Relaxed crystal structures

Ca2SnO4 (Pbca), relaxed in HSE06:
{"group": "Pbca", "cell": {"a": 5.604, "b": 5.76, "c": 11.723}, "sites": [["Ca", "8c", 0.0092, 0.0597, 0.3467], ["Sn", "4a", 0, 0, 0], ["O", "8c", 0.1985, 0.2982, 0.0368], ["O", "8c", 0.9065, 0.9622, 0.1665]]}
